Relaxed structures from a DFT study of the etch step XeF2(g) → F (on 1 Ir) + XeF (near the surface, with no covalent bond to it) (XeF2 breaking its Xe-F bond) on bare IrO2(110)

They can include metastable forms and reference structures, such as a clean host or a free molecule. Learned potentials proposed many of the starting structures, and made any amorphous part.

A slab (36 Ir and 72 O atoms), relaxed in r2SCAN+rVV10 with the first 36 atoms held:
108
Lattice="11.395 0 0 -4.3741 10.5221 0 0 0 27.5" pbc="T T F"
O 0 0 6
O 8.767 1.754 6
O 6.139 3.507 6
O 3.511 5.261 6
O 0.882 7.015 6
O -1.746 8.768 6
O 2.398 0.747 7.21
Ir 4.383 0.877 7.21
Ir 10.081 0.877 7.21
O 6.369 1.006 7.21
O -0.23 2.501 7.21
Ir 1.755 2.631 7.21
Ir 7.453 2.631 7.21
O 3.741 2.76 7.21
O 8.537 4.255 7.21
Ir -0.873 4.384 7.21
Ir 4.825 4.384 7.21
O 1.113 4.513 7.21
O 5.908 6.008 7.21
Ir 2.196 6.138 7.21
Ir 7.894 6.138 7.21
O -1.516 6.267 7.21
O 3.28 7.762 7.21
Ir -0.432 7.891 7.21
Ir 5.266 7.891 7.21
O 7.251 8.021 7.21
O 0.652 9.516 7.21
Ir -3.06 9.645 7.21
Ir 2.638 9.645 7.21
O 4.623 9.774 7.21
O 0 0 8.419
O 8.767 1.754 8.419
O 6.139 3.507 8.419
O 3.511 5.261 8.419
O 0.882 7.015 8.419
O -1.746 8.768 8.419
O 4.239 0.661 9.123
O 1.61 2.414 9.123
O -1.017 4.168 9.123
O 7.749 5.921 9.123
O 5.122 7.676 9.123
O 2.493 9.429 9.123
O 6.737 1.558 10.271
Ir 3.024 1.686 10.339
O 4.108 3.311 10.27
Ir 0.396 3.44 10.339
O 1.481 5.065 10.271
Ir 9.163 5.193 10.339
O -1.148 6.818 10.271
Ir 6.535 6.947 10.339
O 7.619 8.572 10.271
Ir 3.907 8.701 10.339
O 4.991 10.326 10.271
Ir 1.278 10.455 10.339
O 1.94 0.061 10.449
Ir 8.721 1.684 10.368
O -0.688 1.814 10.448
Ir 6.092 3.438 10.368
O 8.078 3.568 10.449
Ir 3.464 5.192 10.368
O 5.45 5.322 10.448
Ir 0.836 6.946 10.368
O 2.822 7.075 10.448
Ir -1.792 8.699 10.368
O 0.194 8.829 10.449
Ir 6.975 10.453 10.368
O 4.442 0.965 11.556
O 1.814 2.718 11.557
O -0.815 4.472 11.556
O 7.952 6.225 11.556
O 5.324 7.979 11.556
O 2.696 9.734 11.557
O 8.662 1.598 12.319
O 6.033 3.351 12.319
O 3.406 5.105 12.319
O 0.778 6.858 12.319
O -1.851 8.612 12.319
O 6.916 10.365 12.319
O 2.287 0.583 13.515
Ir 4.269 0.707 13.455
Ir 9.967 0.708 13.549
O -0.34 2.337 13.512
Ir 1.641 2.461 13.456
Ir 7.339 2.462 13.55
O 8.427 4.091 13.514
Ir -0.987 4.214 13.456
Ir 4.711 4.215 13.55
O 5.798 5.845 13.515
Ir 2.083 5.969 13.55
Ir 7.779 5.968 13.455
O 3.17 7.598 13.514
Ir -0.545 7.722 13.549
Ir 5.152 7.722 13.456
O 0.542 9.352 13.511
Ir -3.173 9.476 13.55
Ir 2.523 9.475 13.456
O 6.255 0.838 13.596
O 3.628 2.592 13.597
O 1 4.346 13.596
O -1.629 6.099 13.597
O 7.139 7.853 13.596
O 4.51 9.606 13.596
O 8.67 1.609 14.711
O 6.042 3.363 14.711
O 3.413 5.116 14.711
O 0.785 6.87 14.711
O -1.843 8.623 14.711
O 6.923 10.377 14.711
